Relaxed structures from a DFT study of the reaction Si-O-H* + HfCl4 → Si-O-HfCl3* + HCl (next cycle's ligand exchange; following O-H* + SiCl4 → O-SiCl3* + HCl and then O-SiCl3* + H2O → O-SiCl2(OH)* + HCl and then O-SiCl2(OH)* + H2O → O-SiCl(OH)2* + HCl and then O-SiCl(OH)2* + H2O → O-Si(OH)3* + HCl; the grafted Si is bonded to one O of the surface) on α-cristobalite SiO2(101) with 4.9 single silanols per nm²

They can include metastable forms and reference structures, such as a clean host or a free molecule. Learned potentials proposed many of the starting structures, and made any amorphous part.

A slab (Cl2H16O65Si33), relaxed in r2SCAN+rVV10 with the first 40 atoms held:
116
Lattice="12.8567 0 0 -2.0524 12.6918 0 0 0 22.5" pbc="T T F"
H 7.08 2.814 6
H 3.353 5.987 6
H -0.375 9.16 6
H 8.755 12.333 6
H 1.73 0.184 6.474
H 10.859 3.357 6.474
H 7.132 6.53 6.474
H 3.405 9.703 6.474
O 5.86 1.102 7.332
O 2.133 4.275 7.332
O 11.262 7.448 7.332
O 7.535 10.621 7.332
Si 6.589 2.542 7.355
Si 2.862 5.715 7.355
Si -0.866 8.888 7.355
Si 8.264 12.061 7.355
Si 2.254 0.294 7.843
O 9.266 0.518 7.774
Si 11.383 3.467 7.843
O 5.539 3.691 7.774
Si 7.656 6.64 7.843
O 1.812 6.864 7.774
Si 3.929 9.813 7.843
O 10.942 10.037 7.774
O 0 2.816 7.898
O 9.129 5.989 7.898
O 5.402 9.162 7.898
O 1.675 12.335 7.898
Si 5.232 0.017 8.345
O 2.383 1.84 8.29
Si 1.505 3.19 8.345
O 11.512 5.013 8.29
Si 10.634 6.363 8.345
O 7.785 8.186 8.29
Si 6.907 9.536 8.345
O 4.058 11.358 8.29
O 7.806 2.577 8.414
O 4.078 5.75 8.414
O 0.351 8.923 8.414
O 9.48 12.096 8.414
Si 10.773 11.237 8.848
Si 9.108 1.72 8.851
O 10.409 2.676 8.863
Si 5.379 4.893 8.853
O 6.68 5.849 8.863
Si 1.65 8.064 8.854
O 2.952 9.022 8.865
O -0.773 12.184 8.868
O 5.241 0.634 9.838
O 1.538 3.818 9.83
O 10.676 7.011 9.818
O 6.923 10.183 9.824
O 10.502 10.661 10.329
O 8.936 1.145 10.351
O 5.202 4.324 10.354
O 1.468 7.488 10.354
O 9.254 5.302 11.204
O 5.502 8.493 11.231
Si 4.616 0.401 11.306
O 0.162 2.1 11.257
Si 0.902 3.541 11.283
Si 10.019 6.728 11.258
Si 6.288 9.907 11.276
O 1.785 11.67 11.313
O -0.145 4.723 11.628
O 8.979 7.91 11.608
O 3.61 1.603 11.675
O 5.266 11.096 11.669
Si 11.054 10.804 11.841
Si 9.452 1.347 11.875
Si 5.706 4.526 11.882
Si 1.951 7.666 11.89
O -0.331 10.145 11.904
O 10.92 0.723 12.097
O 7.181 3.912 12.102
O 3.434 7.074 12.112
O 9.565 2.908 12.269
O 5.822 6.09 12.271
O 2.046 9.229 12.3
Si 1.162 10.573 12.323
O -1.634 12.352 12.271
O 5.81 0.423 12.401
Si 12.472 1.059 12.381
O 2.066 3.59 12.403
Si 8.726 4.283 12.356
O 11.182 6.744 12.38
Si 4.975 7.46 12.372
O 7.464 9.919 12.385
O 8.406 0.566 12.827
Si 3.393 2.755 12.804
O 4.672 3.744 12.842
Si -0.366 5.869 12.753
O 0.916 6.852 12.829
Si 8.765 9.034 12.756
O 10.053 10.011 12.833
Si 5.085 12.267 12.766
O 8.939 4.994 13.809
O 5.172 8.164 13.829
O 1.155 11.214 13.802
O -0.179 1.723 13.851
H 9.834 4.936 14.171
O -0.734 5.18 14.182
H 6.066 8.125 14.196
O 8.409 8.316 14.172
H 0.692 1.615 14.256
O 3.065 2.122 14.254
H 8.738 7.42 14.308
O 4.825 11.643 14.254
H -0.314 4.339 14.393
H 4.911 10.69 14.375
H 3.72 1.566 14.709
H 3.447 12.518 15.17
Si 1.516 11.493 15.337
O 4.596 0.051 15.471
Cl 2.325 9.81 16.136
Cl -0.177 12.02 16.308

A slab (Cl2H16O65Si33), relaxed in r2SCAN+rVV10 with the first 40 atoms held:
116
Lattice="12.8567 0 0 -2.0524 12.6918 0 0 0 22.5" pbc="T T F"
H 7.08 2.814 6
H 3.353 5.987 6
H -0.375 9.16 6
H 8.755 12.333 6
H 1.73 0.184 6.474
H 10.859 3.357 6.474
H 7.132 6.53 6.474
H 3.405 9.703 6.474
O 5.86 1.102 7.332
O 2.133 4.275 7.332
O 11.262 7.448 7.332
O 7.535 10.621 7.332
Si 6.589 2.542 7.355
Si 2.862 5.715 7.355
Si -0.866 8.888 7.355
Si 8.264 12.061 7.355
Si 2.254 0.294 7.843
O 9.266 0.518 7.774
Si 11.383 3.467 7.843
O 5.539 3.691 7.774
Si 7.656 6.64 7.843
O 1.812 6.864 7.774
Si 3.929 9.813 7.843
O 10.942 10.037 7.774
O 0 2.816 7.898
O 9.129 5.989 7.898
O 5.402 9.162 7.898
O 1.675 12.335 7.898
Si 5.232 0.017 8.345
O 2.383 1.84 8.29
Si 1.505 3.19 8.345
O 11.512 5.013 8.29
Si 10.634 6.363 8.345
O 7.785 8.186 8.29
Si 6.907 9.536 8.345
O 4.058 11.358 8.29
O 7.806 2.577 8.414
O 4.078 5.75 8.414
O 0.351 8.923 8.414
O 9.48 12.096 8.414
Si 1.645 8.063 8.85
Si 10.775 11.238 8.845
Si 9.109 1.721 8.851
O 10.409 2.676 8.864
Si 5.378 4.893 8.855
O 6.68 5.848 8.864
O 2.952 9.016 8.867
O -0.772 12.186 8.866
O 5.25 0.632 9.84
O 1.555 3.825 9.825
O 10.673 7.013 9.818
O 6.933 10.15 9.84
O 1.414 7.477 10.337
O 10.52 10.665 10.329
O 8.941 1.15 10.354
O 5.196 4.336 10.361
O 0.191 2.083 11.224
O 9.273 5.296 11.206
Si 4.65 0.37 11.313
Si 0.924 3.525 11.275
Si 10.036 6.724 11.266
O 5.532 8.479 11.297
Si 6.34 9.884 11.315
O 1.858 11.62 11.318
O -0.136 4.689 11.632
O 8.999 7.899 11.641
O 3.618 1.546 11.699
O 5.323 11.081 11.699
Si 11.094 10.811 11.831
Si 9.476 1.349 11.871
Si 5.706 4.509 11.89
Si 1.941 7.614 11.858
O -0.292 10.146 11.879
O 3.421 6.984 11.981
O 10.948 0.726 12.074
O 7.189 3.905 12.077
O 9.579 2.908 12.273
O 5.793 6.061 12.339
O 2.067 9.167 12.299
Si 1.207 10.529 12.316
O -1.592 12.358 12.265
O 5.851 0.413 12.398
Si 12.5 1.056 12.36
O 2.087 3.559 12.395
Si 8.731 4.279 12.351
O 11.213 6.725 12.373
Si 4.928 7.425 12.36
O 7.514 9.887 12.42
O 8.446 0.564 12.836
Si 3.404 2.714 12.809
O 4.692 3.692 12.845
Si -0.355 5.833 12.758
O 0.94 6.802 12.834
Si 8.837 9.025 12.8
O 10.102 10.033 12.831
Si 5.126 12.265 12.777
O -0.16 1.742 13.824
O 8.898 4.99 13.808
O 5.022 8.186 13.799
O 1.201 11.157 13.801
H 0.706 1.63 14.238
H 9.793 4.998 14.176
O -0.721 5.139 14.184
O 3.067 2.102 14.267
H -0.37 4.257 14.348
H 8.521 7.395 14.284
O 8.691 8.342 14.255
O 4.842 11.658 14.269
H 5.1 10.747 14.445
H 4.717 7.726 14.583
H 3.716 1.54 14.721
H 3.466 12.489 15.172
Si 1.545 11.449 15.335
O 4.614 0.013 15.476
Cl 2.363 9.772 16.154
Cl -0.157 11.952 16.298

A slab (Cl2H16O65Si33), relaxed in r2SCAN+rVV10 with the first 40 atoms held:
116
Lattice="12.8567 0 0 -2.0524 12.6918 0 0 0 22.5" pbc="T T F"
H 7.08 2.814 6
H 3.353 5.987 6
H -0.375 9.16 6
H 8.755 12.333 6
H 1.73 0.184 6.474
H 10.859 3.357 6.474
H 7.132 6.53 6.474
H 3.405 9.703 6.474
O 5.86 1.102 7.332
O 2.133 4.275 7.332
O 11.262 7.448 7.332
O 7.535 10.621 7.332
Si 6.589 2.542 7.355
Si 2.862 5.715 7.355
Si -0.866 8.888 7.355
Si 8.264 12.061 7.355
Si 2.254 0.294 7.843
O 9.266 0.518 7.774
Si 11.383 3.467 7.843
O 5.539 3.691 7.774
Si 7.656 6.64 7.843
O 1.812 6.864 7.774
Si 3.929 9.813 7.843
O 10.942 10.037 7.774
O 0 2.816 7.898
O 9.129 5.989 7.898
O 5.402 9.162 7.898
O 1.675 12.335 7.898
Si 5.232 0.017 8.345
O 2.383 1.84 8.29
Si 1.505 3.19 8.345
O 11.512 5.013 8.29
Si 10.634 6.363 8.345
O 7.785 8.186 8.29
Si 6.907 9.536 8.345
O 4.058 11.358 8.29
O 7.806 2.577 8.414
O 4.078 5.75 8.414
O 0.351 8.923 8.414
O 9.48 12.096 8.414
Si 9.111 1.722 8.847
Si 1.646 8.063 8.845
O 10.409 2.68 8.861
Si 5.378 4.893 8.854
O 6.679 5.85 8.863
O 2.951 9.017 8.869
Si 10.775 11.237 8.851
O -0.772 12.186 8.866
O 5.258 0.613 9.85
O 1.545 3.835 9.821
O 10.685 7.019 9.814
O 6.898 10.157 9.838
O 8.953 1.151 10.344
O 1.416 7.462 10.327
O 10.533 10.668 10.342
O 5.198 4.327 10.358
O 0.188 2.085 11.219
O 9.216 5.343 11.182
Si 10.014 6.749 11.249
Si 4.645 0.372 11.324
Si 0.905 3.535 11.266
O 5.482 8.529 11.334
Si 6.286 9.941 11.316
O 1.791 11.65 11.32
O -0.162 4.694 11.622
O 8.999 7.947 11.597
O 3.627 1.58 11.67
O 5.3 11.155 11.702
Si 9.466 1.389 11.862
Si 5.704 4.521 11.887
Si 1.922 7.609 11.85
Si 11.068 10.817 11.861
O 3.403 6.995 12.017
O -0.317 10.157 11.962
O 10.931 0.755 12.098
O 7.181 3.914 12.101
O 9.6 2.96 12.217
Si 8.725 4.309 12.335
O 5.807 6.087 12.285
O 2.054 9.168 12.271
Si 1.199 10.539 12.325
O -1.626 12.366 12.29
Si 12.483 1.077 12.367
O 2.074 3.586 12.38
O 11.175 6.726 12.376
Si 4.913 7.426 12.37
O 7.48 9.932 12.402
O 5.795 0.38 12.456
Si -0.385 5.836 12.749
O 8.403 0.668 12.819
Si 3.394 2.74 12.778
O 4.673 3.726 12.846
O 0.906 6.811 12.819
Si 8.779 9.046 12.769
O 10.064 10.03 12.849
Si 5.129 12.308 12.845
O -0.153 1.786 13.819
O 8.936 5.018 13.789
O 1.325 11.114 13.843
O 4.907 8.041 13.89
H 0.741 1.729 14.185
O 3.013 2.103 14.226
H 9.826 4.952 14.161
O -0.743 5.139 14.176
O 8.455 8.304 14.174
H -0.398 4.253 14.331
H 8.715 7.38 14.258
H 5.766 8.236 14.286
O 5.116 11.745 14.343
H 3.605 1.471 14.645
H 3.601 9.106 14.734
H 4.469 11.094 14.66
O 3.299 9.901 15.212
Si 1.777 10.449 15.246
Cl 0.48 8.976 15.745
Cl 1.753 11.947 16.609

A slab (Cl2H16O65Si33), relaxed in r2SCAN+rVV10 with the first 40 atoms held:
116
Lattice="12.8567 0 0 -2.0524 12.6918 0 0 0 22.5" pbc="T T F"
H 7.08 2.814 6
H 3.353 5.987 6
H -0.375 9.16 6
H 8.755 12.333 6
H 1.73 0.184 6.474
H 10.859 3.357 6.474
H 7.132 6.53 6.474
H 3.405 9.703 6.474
O 5.86 1.102 7.332
O 2.133 4.275 7.332
O 11.262 7.448 7.332
O 7.535 10.621 7.332
Si 6.589 2.542 7.355
Si 2.862 5.715 7.355
Si -0.866 8.888 7.355
Si 8.264 12.061 7.355
Si 2.254 0.294 7.843
O 9.266 0.518 7.774
Si 11.383 3.467 7.843
O 5.539 3.691 7.774
Si 7.656 6.64 7.843
O 1.812 6.864 7.774
Si 3.929 9.813 7.843
O 10.942 10.037 7.774
O 0 2.816 7.898
O 9.129 5.989 7.898
O 5.402 9.162 7.898
O 1.675 12.335 7.898
Si 5.232 0.017 8.345
O 2.383 1.84 8.29
Si 1.505 3.19 8.345
O 11.512 5.013 8.29
Si 10.634 6.363 8.345
O 7.785 8.186 8.29
Si 6.907 9.536 8.345
O 4.058 11.358 8.29
O 7.806 2.577 8.414
O 4.078 5.75 8.414
O 0.351 8.923 8.414
O 9.48 12.096 8.414
Si 10.773 11.237 8.847
Si 9.108 1.72 8.851
O 10.408 2.676 8.864
Si 5.379 4.893 8.853
O 6.68 5.849 8.862
Si 1.65 8.064 8.854
O 2.951 9.023 8.864
O -0.773 12.184 8.867
O 5.243 0.638 9.837
O 1.535 3.816 9.831
O 10.673 7.01 9.82
O 6.924 10.185 9.822
O 8.935 1.141 10.349
O 10.504 10.657 10.328
O 5.203 4.323 10.354
O 1.472 7.488 10.354
O 9.259 5.303 11.213
O 5.511 8.491 11.23
Si 4.616 0.403 11.304
O 0.156 2.108 11.268
Si 0.903 3.545 11.288
Si 10.02 6.73 11.262
Si 6.29 9.908 11.275
O 1.783 11.674 11.305
O -0.139 4.732 11.635
O 8.981 7.911 11.616
O 3.611 1.606 11.675
O 5.264 11.093 11.667
Si 11.059 10.805 11.837
Si 9.453 1.341 11.871
Si 5.711 4.524 11.881
Si 1.959 7.67 11.89
O -0.327 10.143 11.903
O 10.921 0.714 12.091
O 7.185 3.907 12.098
O 3.441 7.079 12.115
O 9.568 2.901 12.262
O 5.828 6.088 12.269
O 2.055 9.234 12.296
Si 1.166 10.576 12.318
O -1.627 12.353 12.263
O 5.808 0.421 12.4
Si 12.47 1.055 12.383
O 2.068 3.592 12.406
Si 8.73 4.276 12.358
O 11.186 6.749 12.384
Si 4.984 7.459 12.372
O 7.466 9.926 12.383
O 8.406 0.562 12.826
Si 3.397 2.756 12.805
O 4.677 3.744 12.843
Si -0.359 5.88 12.758
O 0.923 6.862 12.832
Si 8.766 9.042 12.756
O 10.058 10.014 12.833
Si 5.083 12.265 12.764
O 8.94 4.973 13.816
O 5.187 8.162 13.829
O 1.161 11.22 13.795
O -0.19 1.702 13.861
H 9.834 4.911 14.181
O -0.726 5.203 14.192
H 6.083 8.121 14.191
O 8.4 8.339 14.177
H 0.673 1.579 14.276
O 3.074 2.124 14.256
O 4.819 11.638 14.251
H -0.259 4.401 14.445
H 8.774 7.47 14.354
H 4.934 10.689 14.376
H 3.733 1.573 14.711
H 3.446 12.504 15.176
Si 1.502 11.503 15.333
O 4.598 0.045 15.478
Cl 2.27 9.811 16.154
Cl -0.2 12.059 16.275

A slab (ClH17O66Si33), relaxed in r2SCAN+rVV10 with the first 40 atoms held:
117
Lattice="12.8567 0 0 -2.0524 12.6918 0 0 0 22.5" pbc="T T F"
H 7.08 2.814 6
H 3.353 5.987 6
H -0.375 9.16 6
H 8.755 12.333 6
H 1.73 0.184 6.474
H 10.859 3.357 6.474
H 7.132 6.53 6.474
H 3.405 9.703 6.474
O 5.86 1.102 7.332
O 2.133 4.275 7.332
O 11.262 7.448 7.332
O 7.535 10.621 7.332
Si 6.589 2.542 7.355
Si 2.862 5.715 7.355
Si -0.866 8.888 7.355
Si 8.264 12.061 7.355
Si 2.254 0.294 7.843
O 9.266 0.518 7.774
Si 11.383 3.467 7.843
O 5.539 3.691 7.774
Si 7.656 6.64 7.843
O 1.812 6.864 7.774
Si 3.929 9.813 7.843
O 10.942 10.037 7.774
O 0 2.816 7.898
O 9.129 5.989 7.898
O 5.402 9.162 7.898
O 1.675 12.335 7.898
Si 5.232 0.017 8.345
O 2.383 1.84 8.29
Si 1.505 3.19 8.345
O 11.512 5.013 8.29
Si 10.634 6.363 8.345
O 7.785 8.186 8.29
Si 6.907 9.536 8.345
O 4.058 11.358 8.29
O 7.806 2.577 8.414
O 4.078 5.75 8.414
O 0.351 8.923 8.414
O 9.48 12.096 8.414
Si 5.383 4.896 8.846
Si 10.773 11.236 8.847
Si 9.105 1.718 8.851
O 10.409 2.671 8.865
O 6.681 5.854 8.862
Si 1.651 8.064 8.853
O 2.95 9.024 8.864
O -0.774 12.187 8.868
O 5.217 0.625 9.845
O 1.534 3.79 9.846
O 10.684 7.021 9.814
O 6.937 10.203 9.814
O 8.898 1.143 10.346
O 5.232 4.322 10.345
O 1.482 7.469 10.346
O 10.515 10.641 10.323
O 9.333 5.282 11.213
O 5.497 8.532 11.203
Si 4.634 0.434 11.338
Si 0.924 3.559 11.321
Si 10.051 6.731 11.262
Si 6.3 9.933 11.265
O 0.163 2.134 11.364
O 1.779 11.725 11.427
O 8.984 7.887 11.62
O 3.655 1.66 11.72
O -0.106 4.758 11.652
O 5.285 11.124 11.661
Si 5.778 4.571 11.849
Si 11.079 10.78 11.829
Si 9.465 1.316 11.854
Si 1.993 7.672 11.872
O -0.304 10.128 11.894
O 10.929 0.657 11.983
O 7.238 3.929 12.079
O 3.472 7.065 12.09
O 5.903 6.14 12.202
O 2.1 9.24 12.241
O 9.608 2.872 12.26
Si 5.01 7.478 12.339
O -1.617 12.329 12.258
O 5.858 0.478 12.396
Si 12.453 1.014 12.39
O 2.104 3.632 12.429
Si 8.79 4.26 12.354
O 11.22 6.782 12.377
O 7.477 9.92 12.372
Si 1.177 10.555 12.371
Si 8.773 9.03 12.749
O 8.447 0.547 12.849
Si 3.464 2.85 12.809
O 4.732 3.842 12.831
Si -0.328 5.915 12.766
O 0.963 6.885 12.84
O 10.073 9.991 12.823
Si 5.099 12.281 12.775
O 8.999 4.952 13.814
O 5.21 8.164 13.804
O 12.596 1.597 13.896
O 1.16 11.025 13.903
H 9.894 4.903 14.177
O -0.709 5.252 14.203
H 6.105 8.118 14.167
O 8.4 8.338 14.174
O 4.782 11.627 14.238
O 3.269 2.285 14.32
H 8.779 7.472 14.36
H 4.959 10.686 14.353
H 0.115 0.988 14.548
H -0.181 4.513 14.519
H 4.008 1.791 14.718
H 2.157 1.092 14.959
H 3.274 12.344 15.134
O 1.879 0.214 15.295
Si 1.076 11.872 15.271
O 4.491 0.063 15.423
Cl 0.838 10.545 16.783

A slab (ClH17O66Si33), relaxed in r2SCAN+rVV10 with the first 40 atoms held:
117
Lattice="12.8567 0 0 -2.0524 12.6918 0 0 0 22.5" pbc="T T F"
H 7.08 2.814 6
H 3.353 5.987 6
H -0.375 9.16 6
H 8.755 12.333 6
H 1.73 0.184 6.474
H 10.859 3.357 6.474
H 7.132 6.53 6.474
H 3.405 9.703 6.474
O 5.86 1.102 7.332
O 2.133 4.275 7.332
O 11.262 7.448 7.332
O 7.535 10.621 7.332
Si 6.589 2.542 7.355
Si 2.862 5.715 7.355
Si -0.866 8.888 7.355
Si 8.264 12.061 7.355
Si 2.254 0.294 7.843
O 9.266 0.518 7.774
Si 11.383 3.467 7.843
O 5.539 3.691 7.774
Si 7.656 6.64 7.843
O 1.812 6.864 7.774
Si 3.929 9.813 7.843
O 10.942 10.037 7.774
O 0 2.816 7.898
O 9.129 5.989 7.898
O 5.402 9.162 7.898
O 1.675 12.335 7.898
Si 5.232 0.017 8.345
O 2.383 1.84 8.29
Si 1.505 3.19 8.345
O 11.512 5.013 8.29
Si 10.634 6.363 8.345
O 7.785 8.186 8.29
Si 6.907 9.536 8.345
O 4.058 11.358 8.29
O 7.806 2.577 8.414
O 4.078 5.75 8.414
O 0.351 8.923 8.414
O 9.48 12.096 8.414
Si 9.111 1.723 8.846
Si 1.646 8.064 8.849
Si 10.773 11.237 8.848
O 10.409 2.68 8.862
Si 5.378 4.892 8.856
O 6.679 5.849 8.863
O 2.952 9.017 8.868
O -0.772 12.183 8.867
O 5.253 0.611 9.848
O 1.557 3.831 9.822
O 10.69 7.018 9.814
O 6.899 10.159 9.839
O 8.959 1.149 10.344
O 1.421 7.484 10.341
O 10.503 10.665 10.332
O 5.201 4.322 10.358
O 0.224 2.064 11.215
O 9.239 5.322 11.175
Si 4.655 0.359 11.325
Si 0.934 3.518 11.272
Si 10.031 6.73 11.251
O 5.522 8.495 11.329
Si 6.313 9.91 11.322
O 1.842 11.617 11.344
O -0.14 4.67 11.631
O 9.009 7.918 11.613
O 3.627 1.546 11.691
O 5.314 11.108 11.744
Si 11.078 10.795 11.836
Si 9.497 1.381 11.854
Si 5.713 4.5 11.887
Si 1.935 7.612 11.866
O -0.307 10.129 11.865
O 3.419 7.003 12.01
O 10.961 0.747 12.079
O 7.197 3.898 12.084
O 9.618 2.948 12.225
Si 8.738 4.295 12.329
O 5.811 6.062 12.3
O 2.05 9.161 12.334
Si 1.179 10.524 12.331
O -1.604 12.339 12.278
O 5.839 0.394 12.427
Si 12.517 1.055 12.36
O 2.1 3.566 12.389
O 11.196 6.705 12.373
Si 4.932 7.412 12.382
O 7.513 9.921 12.4
O 8.446 0.644 12.819
Si 3.41 2.709 12.806
O 4.698 3.688 12.846
Si -0.365 5.817 12.753
O 0.925 6.795 12.828
Si 8.805 9.028 12.776
O 10.098 10.001 12.844
Si 5.158 12.309 12.823
O -0.124 1.754 13.816
O 8.942 5.006 13.783
O 1.137 11.116 13.834
O 4.927 8.044 13.885
H 0.768 1.7 14.186
H 9.831 4.939 14.158
O -0.728 5.125 14.181
O 8.48 8.303 14.189
O 3.047 2.081 14.252
H -0.376 4.243 14.343
H 8.734 7.377 14.279
H 5.781 8.175 14.314
O 5.067 11.81 14.359
H 4.583 10.999 14.598
H 3.644 1.446 14.686
H 3.137 9.261 14.866
H 5.56 0.028 15.213
Si 1.925 11.188 15.238
O 3.172 10.134 15.271
O 2.564 12.67 15.445
Cl 0.589 10.853 16.714

A slab (ClH17O66Si33), relaxed in r2SCAN+rVV10 with the first 40 atoms held:
117
Lattice="12.8567 0 0 -2.0524 12.6918 0 0 0 22.5" pbc="T T F"
H 7.08 2.814 6
H 3.353 5.987 6
H -0.375 9.16 6
H 8.755 12.333 6
H 1.73 0.184 6.474
H 10.859 3.357 6.474
H 7.132 6.53 6.474
H 3.405 9.703 6.474
O 5.86 1.102 7.332
O 2.133 4.275 7.332
O 11.262 7.448 7.332
O 7.535 10.621 7.332
Si 6.589 2.542 7.355
Si 2.862 5.715 7.355
Si -0.866 8.888 7.355
Si 8.264 12.061 7.355
Si 2.254 0.294 7.843
O 9.266 0.518 7.774
Si 11.383 3.467 7.843
O 5.539 3.691 7.774
Si 7.656 6.64 7.843
O 1.812 6.864 7.774
Si 3.929 9.813 7.843
O 10.942 10.037 7.774
O 0 2.816 7.898
O 9.129 5.989 7.898
O 5.402 9.162 7.898
O 1.675 12.335 7.898
Si 5.232 0.017 8.345
O 2.383 1.84 8.29
Si 1.505 3.19 8.345
O 11.512 5.013 8.29
Si 10.634 6.363 8.345
O 7.785 8.186 8.29
Si 6.907 9.536 8.345
O 4.058 11.358 8.29
O 7.806 2.577 8.414
O 4.078 5.75 8.414
O 0.351 8.923 8.414
O 9.48 12.096 8.414
Si 10.773 11.237 8.846
Si 9.108 1.719 8.853
O 10.409 2.675 8.864
Si 5.38 4.894 8.851
O 6.681 5.851 8.862
Si 1.651 8.064 8.853
O 2.951 9.023 8.864
O -0.774 12.184 8.868
O 5.233 0.641 9.836
O 1.529 3.805 9.835
O 10.682 7.014 9.818
O 6.926 10.191 9.821
O 10.502 10.647 10.322
O 8.934 1.144 10.354
O 5.213 4.324 10.351
O 1.475 7.481 10.35
O 9.29 5.29 11.206
O 5.508 8.505 11.225
Si 4.617 0.421 11.311
O 0.162 2.12 11.324
Si 0.913 3.553 11.304
Si 10.034 6.726 11.26
Si 6.295 9.917 11.275
O 1.783 11.693 11.33
O -0.128 4.745 11.639
O 8.98 7.896 11.611
O 3.619 1.627 11.692
O 5.274 11.103 11.677
Si 11.068 10.788 11.827
Si 9.462 1.332 11.875
Si 5.732 4.539 11.871
Si 1.971 7.673 11.881
O -0.316 10.129 11.882
O 10.93 0.701 12.082
O 7.205 3.917 12.088
O 3.45 7.074 12.106
O 5.854 6.105 12.249
O 9.581 2.892 12.275
O 2.074 9.239 12.272
Si 1.17 10.571 12.319
O -1.617 12.335 12.253
O 5.821 0.447 12.392
Si 12.478 1.033 12.405
O 2.091 3.628 12.405
Si 8.751 4.273 12.354
O 11.195 6.757 12.386
Si 4.992 7.464 12.362
O 7.476 9.92 12.38
Si 8.774 9.029 12.75
O 8.418 0.555 12.838
Si 3.415 2.791 12.814
O 4.7 3.773 12.84
Si -0.346 5.893 12.76
O 0.934 6.877 12.834
O 10.07 9.997 12.827
Si 5.08 12.276 12.771
O 8.959 4.982 13.809
O 5.191 8.158 13.824
O 1.157 11.164 13.811
O -0.179 1.622 13.904
H 9.855 4.923 14.171
O -0.71 5.218 14.197
H 6.086 8.112 14.186
O 8.419 8.321 14.172
O 3.117 2.194 14.278
H 8.75 7.426 14.308
O 4.773 11.647 14.251
H 0.582 1.29 14.4
H 4.948 10.708 14.379
H -0.209 4.442 14.467
H 3.769 1.636 14.732
H 3.294 12.443 15.16
Si 1.204 11.699 15.315
O 4.479 0.064 15.479
O -0.19 12.466 15.647
H -0.619 12.262 16.48
Cl 1.443 10.12 16.584

A slab (ClH17O66Si33), relaxed in r2SCAN+rVV10 with the first 40 atoms held:
117
Lattice="12.8567 0 0 -2.0524 12.6918 0 0 0 22.5" pbc="T T F"
H 7.08 2.814 6
H 3.353 5.987 6
H -0.375 9.16 6
H 8.755 12.333 6
H 1.73 0.184 6.474
H 10.859 3.357 6.474
H 7.132 6.53 6.474
H 3.405 9.703 6.474
O 5.86 1.102 7.332
O 2.133 4.275 7.332
O 11.262 7.448 7.332
O 7.535 10.621 7.332
Si 6.589 2.542 7.355
Si 2.862 5.715 7.355
Si -0.866 8.888 7.355
Si 8.264 12.061 7.355
Si 2.254 0.294 7.843
O 9.266 0.518 7.774
Si 11.383 3.467 7.843
O 5.539 3.691 7.774
Si 7.656 6.64 7.843
O 1.812 6.864 7.774
Si 3.929 9.813 7.843
O 10.942 10.037 7.774
O 0 2.816 7.898
O 9.129 5.989 7.898
O 5.402 9.162 7.898
O 1.675 12.335 7.898
Si 5.232 0.017 8.345
O 2.383 1.84 8.29
Si 1.505 3.19 8.345
O 11.512 5.013 8.29
Si 10.634 6.363 8.345
O 7.785 8.186 8.29
Si 6.907 9.536 8.345
O 4.058 11.358 8.29
O 7.806 2.577 8.414
O 4.078 5.75 8.414
O 0.351 8.923 8.414
O 9.48 12.096 8.414
Si 5.383 4.896 8.846
Si 10.773 11.236 8.846
Si 9.105 1.718 8.85
O 10.409 2.671 8.865
O 6.681 5.854 8.862
Si 1.651 8.064 8.853
O 2.95 9.024 8.863
O -0.774 12.187 8.868
O 5.22 0.628 9.844
O 1.533 3.79 9.846
O 10.68 7.018 9.817
O 6.936 10.204 9.813
O 8.898 1.137 10.342
O 5.229 4.32 10.344
O 1.484 7.47 10.346
O 10.518 10.641 10.322
O 9.328 5.288 11.227
O 5.503 8.529 11.205
Si 4.634 0.434 11.334
Si 0.922 3.563 11.321
Si 10.05 6.734 11.269
Si 6.3 9.934 11.265
O 0.156 2.141 11.367
O 1.778 11.725 11.412
O 8.989 7.895 11.629
O 3.653 1.659 11.716
O -0.101 4.768 11.652
O 5.282 11.122 11.662
Si 9.466 1.311 11.85
Si 5.778 4.566 11.848
Si 11.084 10.786 11.828
Si 1.998 7.676 11.87
O -0.301 10.13 11.897
O 10.929 0.65 11.981
O 7.237 3.92 12.075
O 3.476 7.067 12.089
O 9.611 2.869 12.249
O 5.905 6.135 12.201
O 2.106 9.245 12.236
O -1.611 12.336 12.25
Si 5.016 7.475 12.34
O 5.854 0.475 12.397
Si 12.451 1.015 12.388
O 2.104 3.631 12.427
Si 8.788 4.253 12.357
O 11.222 6.784 12.382
O 7.479 9.928 12.37
Si 1.183 10.56 12.364
O 8.445 0.546 12.845
Si 3.462 2.846 12.807
O 4.731 3.838 12.83
Si -0.323 5.921 12.769
O 0.966 6.893 12.84
Si 8.776 9.044 12.753
O 10.077 10.003 12.825
Si 5.097 12.28 12.774
O 8.989 4.924 13.826
O 5.219 8.156 13.806
O 12.592 1.593 13.897
O 1.176 11.041 13.893
H 9.882 4.871 14.192
O -0.696 5.261 14.209
H 6.114 8.106 14.169
O 8.395 8.37 14.184
O 4.782 11.628 14.24
O 3.264 2.28 14.317
H 8.835 7.55 14.428
H 4.976 10.693 14.364
H -0.147 4.546 14.541
H 0.093 0.978 14.551
H 4.005 1.793 14.72
H 2.147 1.08 14.964
H 3.278 12.348 15.142
O 1.88 0.202 15.307
Si 1.084 11.869 15.271
O 4.495 0.062 15.439
Cl 0.846 10.521 16.766
